Relaxed structures: R32 Ni3S2(01-12) on C2/m HgCdO2(11-1)

4 cells of Ni3S2(01-12) on 4 of HgCdO2(11-1), with [2-201] along [1-10]; the film is strained by +2.3% and −1.0% in the plane and −0.5% along its normal. The learned potential PET-MAD placed the film on the substrate, for up to three pairs of terminations. DFT then relaxed up to 6 Å on each side of the interface, with the rest of the substrate held and the rest of the film rigid, and the same atoms of each slab alone.

The strained slab of R32 Ni3S2(01-12) alone (60 Ni and 40 S atoms), relaxed in r2SCAN+rVV10:
100
Lattice="-6.944 0 0 -2.7824 -13.2698 0 0 0 28" pbc="T T F"
S -7.615 -12.853 6.961
S -5.183 -9.535 6.961
S -2.752 -6.218 6.961
S -7.264 -2.9 6.961
Ni -5.987 -11.498 7.569
Ni -3.556 -8.181 7.569
Ni -1.124 -4.863 7.569
Ni -5.637 -1.546 7.569
Ni -9.178 -12.712 8.452
Ni -6.747 -9.395 8.452
Ni -4.315 -6.078 8.452
Ni -1.884 -2.76 8.452
Ni -4.43 -9.994 9
Ni -1.998 -6.677 9
Ni -6.511 -3.359 9
Ni -4.079 -0.042 9
S -6.238 -11.237 9.711
S -3.806 -7.919 9.711
S -1.375 -4.602 9.711
S -5.887 -1.285 9.711
S -2.766 -11.17 9.77
S -7.278 -7.853 9.77
S -4.847 -4.535 9.77
S -2.415 -1.218 9.77
Ni -7.938 -9.997 10.454
Ni -5.506 -6.68 10.454
Ni -3.074 -3.362 10.454
Ni -0.643 -0.045 10.454
Ni -4.556 -11.199 11.146
Ni -2.125 -7.882 11.146
Ni -6.637 -4.564 11.146
Ni -4.206 -1.247 11.146
Ni -9.156 -11.623 11.876
Ni -6.724 -8.306 11.876
Ni -4.293 -4.988 11.876
Ni -1.861 -1.671 11.876
S -7.496 -12.904 12.602
S -4.007 -12.88 12.563
S -8.52 -9.563 12.563
S -5.064 -9.587 12.602
S -2.633 -6.269 12.602
S -6.088 -6.245 12.563
S -7.145 -2.952 12.602
S -3.657 -2.928 12.563
Ni -5.721 -11.68 13.275
Ni -3.289 -8.363 13.275
Ni -7.802 -5.045 13.275
Ni -5.37 -1.728 13.275
Ni -9.269 -12.884 13.999
Ni -6.837 -9.567 13.999
Ni -4.406 -6.249 13.999
Ni -1.974 -2.932 13.999
Ni -4.503 -10.005 14.722
Ni -2.071 -6.688 14.722
Ni -6.584 -3.37 14.722
Ni -4.152 -0.053 14.722
S -6.29 -11.263 15.392
S -2.832 -11.278 15.445
S -7.344 -7.96 15.445
S -3.859 -7.946 15.392
S -4.912 -4.643 15.445
S -1.427 -4.628 15.392
S -5.94 -1.311 15.392
S -2.481 -1.325 15.445
Ni -8.008 -10.054 16.116
Ni -5.577 -6.737 16.116
Ni -3.145 -3.419 16.116
Ni -0.714 -0.102 16.116
Ni -4.599 -11.257 16.856
Ni -2.167 -7.939 16.856
Ni -6.68 -4.622 16.856
Ni -4.248 -1.304 16.856
Ni -9.195 -11.719 17.557
Ni -6.763 -8.401 17.557
Ni -4.332 -5.084 17.557
Ni -1.9 -1.766 17.557
S -4.086 -12.985 18.208
S -8.598 -9.667 18.208
S -6.166 -6.35 18.208
S -3.735 -3.033 18.208
S -7.515 -12.966 18.3
S -5.084 -9.649 18.3
S -2.652 -6.331 18.3
S -7.165 -3.014 18.3
Ni -5.672 -11.767 19.011
Ni -3.24 -8.45 19.011
Ni -7.752 -5.132 19.011
Ni -5.321 -1.815 19.011
Ni -9.42 -13.086 19.538
Ni -6.988 -9.769 19.538
Ni -4.557 -6.451 19.538
Ni -2.125 -3.134 19.538
Ni -7.191 -13.087 20.429
Ni -4.76 -9.769 20.429
Ni -2.328 -6.452 20.429
Ni -6.84 -3.135 20.429
S -6.327 -11.178 21.062
S -3.896 -7.86 21.062
S -1.464 -4.543 21.062
S -5.976 -1.226 21.062
